Relaxed structures: Bi(0001) on ZrO2(−111) (baddeleyite structure)

The metal film is strained to fit the substrate, and the learned potential PET-MAD placed it. DFT then relaxed the substrate's upper half and the film's two nearest planes, with the rest of the film rigid.

The strained film alone (42 Bi atoms), relaxed in r2SCAN+rVV10:
42
Lattice="10.0093 6.5657 0 -10.2545 6.5657 0 0 0 31.8491" pbc="T T F"
Bi 2.355 2.288 16.604
Bi -2.01 3.216 16.645
Bi -6.353 4.181 16.613
Bi 0.826 7.013 16.636
Bi 5.205 6.097 16.66
Bi -3.499 7.866 16.654
Bi -0.701 11.694 16.666
Bi 2.738 5.081 18.149
Bi -0.084 1.351 18.187
Bi -1.605 5.977 18.195
Bi -5.995 6.957 18.155
Bi 5.54 8.874 18.21
Bi 1.209 9.807 18.178
Bi -3.165 10.704 18.169
Bi 0.24 3.841 20.544
Bi -4.12 4.779 20.544
Bi -8.48 5.717 20.544
Bi 7.424 6.655 20.544
Bi 3.064 7.592 20.544
Bi -1.295 8.53 20.544
Bi -5.655 9.468 20.544
Bi 2.205 1.965 22.157
Bi -2.155 2.903 22.157
Bi 5.029 5.717 22.157
Bi 0.67 6.655 22.157
Bi -3.69 7.593 22.157
Bi 3.494 10.406 22.157
Bi -0.866 11.344 22.157
Bi -0.19 1.027 24.555
Bi 2.634 4.779 24.555
Bi -1.725 5.717 24.555
Bi -6.085 6.655 24.555
Bi 5.459 8.53 24.555
Bi 1.099 9.468 24.555
Bi -3.26 10.406 24.555
Bi 0.24 3.841 26.168
Bi -4.12 4.779 26.168
Bi -8.48 5.717 26.168
Bi 7.424 6.655 26.168
Bi 3.064 7.592 26.168
Bi -1.295 8.53 26.168
Bi -5.655 9.468 26.168

The substrate's slab alone (72 O and 36 Zr atoms), relaxed in r2SCAN+rVV10:
108
Lattice="10.0093 6.5657 0 -10.2545 6.5657 0 0 0 31.8491" pbc="T T F"
O 1.728 1.572 5.5
O -1.772 8.137 5.5
O 4.982 8.137 5.5
O -2.052 2.448 5.938
O -5.552 9.013 5.938
O 1.202 9.013 5.938
O -3.531 5.801 6.017
O 3.224 5.801 6.017
O -0.276 12.367 6.017
Zr -0.043 1.498 6.373
O 0.113 3.634 6.358
Zr -3.543 8.064 6.373
Zr 3.211 8.064 6.373
O -3.386 10.199 6.358
O 3.368 10.199 6.358
Zr -1.899 4.407 6.643
Zr 4.855 4.407 6.643
Zr 1.355 10.973 6.643
O -7.284 6 6.698
O -0.529 6 6.698
O 6.225 6 6.698
Zr -5.319 5.115 6.913
Zr 1.436 5.115 6.913
Zr -7.156 8.067 6.938
Zr -0.401 8.067 6.938
Zr 6.353 8.067 6.938
Zr -2.064 11.681 6.913
O -3.859 3.671 7.44
O 2.896 3.671 7.44
O -0.604 10.236 7.44
O -5.155 7.091 7.634
O 1.6 7.091 7.634
O 8.354 7.091 7.634
O 1.13 1.45 7.989
O -2.37 8.015 7.989
O 4.385 8.015 7.989
O -1.653 4.09 8.623
O 5.102 4.09 8.623
O 1.602 10.656 8.623
O -5.605 4.805 9.001
O 1.15 4.805 9.001
O -2.35 11.371 9.001
O -6.884 8.273 9.226
O -0.13 8.273 9.226
O 6.625 8.273 9.226
Zr -3.63 3.917 9.546
Zr 3.125 3.917 9.546
Zr -0.375 10.483 9.546
O -3.412 5.962 9.634
O 3.343 5.962 9.634
O -0.157 12.527 9.634
Zr -5.38 6.855 9.808
Zr 1.375 6.855 9.808
Zr 8.13 6.855 9.808
Zr 1.389 0.954 9.969
Zr -2.111 7.52 9.969
Zr 4.644 7.52 9.969
O -0.581 1.872 10.137
O -4.08 8.438 10.137
O 2.674 8.438 10.137
Zr -0.378 3.922 10.245
Zr -3.878 10.488 10.245
Zr 2.877 10.488 10.245
O -7.337 6.104 10.552
O -0.582 6.104 10.552
O 6.173 6.104 10.552
O 1.613 3.013 10.78
O -1.886 9.578 10.78
O 4.868 9.578 10.78
O -2.342 3.739 11.163
O 4.412 3.739 11.163
O 0.912 10.305 11.163
O -5.114 6.373 11.793
O 1.641 6.373 11.793
O 8.396 6.373 11.793
O -9.08 7.287 12.139
O -2.325 7.287 12.139
O 4.429 7.287 12.139
O -0.132 4.152 12.352
O -3.632 10.717 12.352
O 3.123 10.717 12.352
Zr 1.335 2.703 12.861
Zr -7.079 6.318 12.851
Zr -0.324 6.318 12.851
Zr 6.431 6.318 12.851
Zr -2.165 9.269 12.861
Zr 4.589 9.269 12.861
Zr -2.088 3.414 13.143
Zr 4.667 3.414 13.143
O -6.956 8.385 13.087
O -0.201 8.385 13.087
O 6.553 8.385 13.087
Zr 1.167 9.98 13.143
O -4.1 4.186 13.422
O 2.654 4.186 13.422
Zr -3.937 6.323 13.407
Zr 2.817 6.323 13.407
Zr 9.572 6.323 13.407
O -0.845 10.751 13.422
O -0.452 2.013 13.759
O -3.951 8.579 13.759
O 2.803 8.579 13.759
O -1.935 5.374 13.851
O 4.82 5.374 13.851
O 1.32 11.94 13.851
O -5.71 6.25 14.286
O 1.045 6.25 14.286
O 7.8 6.25 14.286

The strained film alone (42 Bi atoms), relaxed in r2SCAN+rVV10:
42
Lattice="10.0093 6.5657 0 -10.2545 6.5657 0 0 0 31.8491" pbc="T T F"
Bi 2.271 2.553 16.516
Bi -2.089 3.491 16.516
Bi -6.448 4.429 16.516
Bi 5.096 6.305 16.516
Bi 0.736 7.242 16.516
Bi -3.624 8.18 16.516
Bi -0.799 11.932 16.516
Bi -0.184 1.592 18.055
Bi 2.64 5.344 18.055
Bi -1.719 6.282 18.055
Bi -6.079 7.22 18.055
Bi 5.465 9.096 18.055
Bi 1.105 10.034 18.055
Bi -3.254 10.972 18.055
Bi 4.486 3.145 20.438
Bi 0.126 4.083 20.438
Bi -4.233 5.021 20.438
Bi -8.593 5.959 20.438
Bi 7.311 6.897 20.438
Bi 2.951 7.835 20.438
Bi -1.409 8.773 20.438
Bi 2.091 2.207 22.05
Bi -2.268 3.145 22.05
Bi 4.916 5.959 22.05
Bi 0.556 6.897 22.05
Bi -3.803 7.835 22.05
Bi 3.381 10.649 22.05
Bi -0.979 11.586 22.05
Bi -0.304 1.269 24.449
Bi 2.521 5.021 24.449
Bi -1.839 5.959 24.449
Bi -6.198 6.897 24.449
Bi 5.346 8.773 24.449
Bi 0.986 9.711 24.449
Bi -3.374 10.649 24.449
Bi 4.486 3.145 26.061
Bi 0.126 4.083 26.061
Bi -4.233 5.021 26.061
Bi -8.593 5.959 26.061
Bi 7.311 6.897 26.061
Bi 2.951 7.835 26.061
Bi -1.409 8.773 26.061
